Relaxed structures from a DFT study of a free-standing 0.67 nm thick (010) film of NiSi (Pnma); 4 atomic layers, with 3.5 F atoms/nm² adsorbed in an ordered layer on the top face

They can include metastable forms, forms that only their symmetry keeps from distorting, and reference structures, such as a clean host or a free molecule. Many lattices were held, and may come from another functional.

A film (1 F, 8 Ni and 8 Si atoms), relaxed in PBEsol:
17
Lattice="5.1166 0 0 0 5.5713 0 0 0 20" pbc="T T F"
Si 4.324 0.27 7.624
Si 1.761 2.272 7.589
Ni 0.038 3.734 7.649
Ni 2.575 4.41 7.66
Ni 2.693 0.95 9.204
Ni 0.144 1.626 9.193
Si 3.598 3.141 9.177
Si 1.029 4.981 9.214
Si 4.289 0.312 10.795
Si 1.736 2.28 10.811
Ni 0.019 3.724 10.904
Ni 2.624 4.39 10.852
Ni 2.738 0.967 12.249
Ni 0.179 1.607 12.276
Si 1.025 5.114 12.358
Si 3.57 3.062 12.512
F 3.402 3.708 13.999

A film (1 F, 8 Ni and 8 Si atoms), relaxed in PBEsol:
17
Lattice="5.1166 0 0 0 5.5713 0 0 0 20" pbc="T T F"
Si 4.209 0.395 7.547
Si 1.618 2.43 7.544
Ni 2.467 4.539 7.578
Ni 5.023 3.874 7.668
Ni 2.61 1.094 9.11
Ni 0.008 1.755 9.125
Si 0.956 5.182 9.125
Si 3.426 3.283 9.152
Ni 5.068 3.859 10.668
Si 1.607 2.323 10.775
Si 4.145 0.548 10.861
Ni 2.49 4.549 10.883
Si 3.562 3.22 12.347
Ni 2.567 1.096 12.423
Ni 0.11 1.733 12.449
Si 0.801 5.104 12.367
F 1.475 2.027 13.845

A film (1 F, 8 Ni and 8 Si atoms), relaxed in r2SCAN:
17
Lattice="5.1166 0 0 0 5.5713 0 0 0 20" pbc="T T F"
Si 4.171 0.388 7.525
Si 1.62 2.392 7.562
Ni 4.988 3.826 7.62
Ni 2.45 4.495 7.609
Ni 2.546 1.045 9.145
Ni 5.099 1.703 9.15
Si 0.884 5.098 9.132
Si 3.434 3.245 9.169
Si 4.149 0.379 10.777
Si 1.579 2.356 10.76
Ni 5.031 3.849 10.817
Ni 2.435 4.503 10.872
Ni 2.586 1.059 12.236
Ni 0.027 1.697 12.213
Si 3.43 3.114 12.33
Si 0.862 5.181 12.477
F 0.689 4.538 13.953
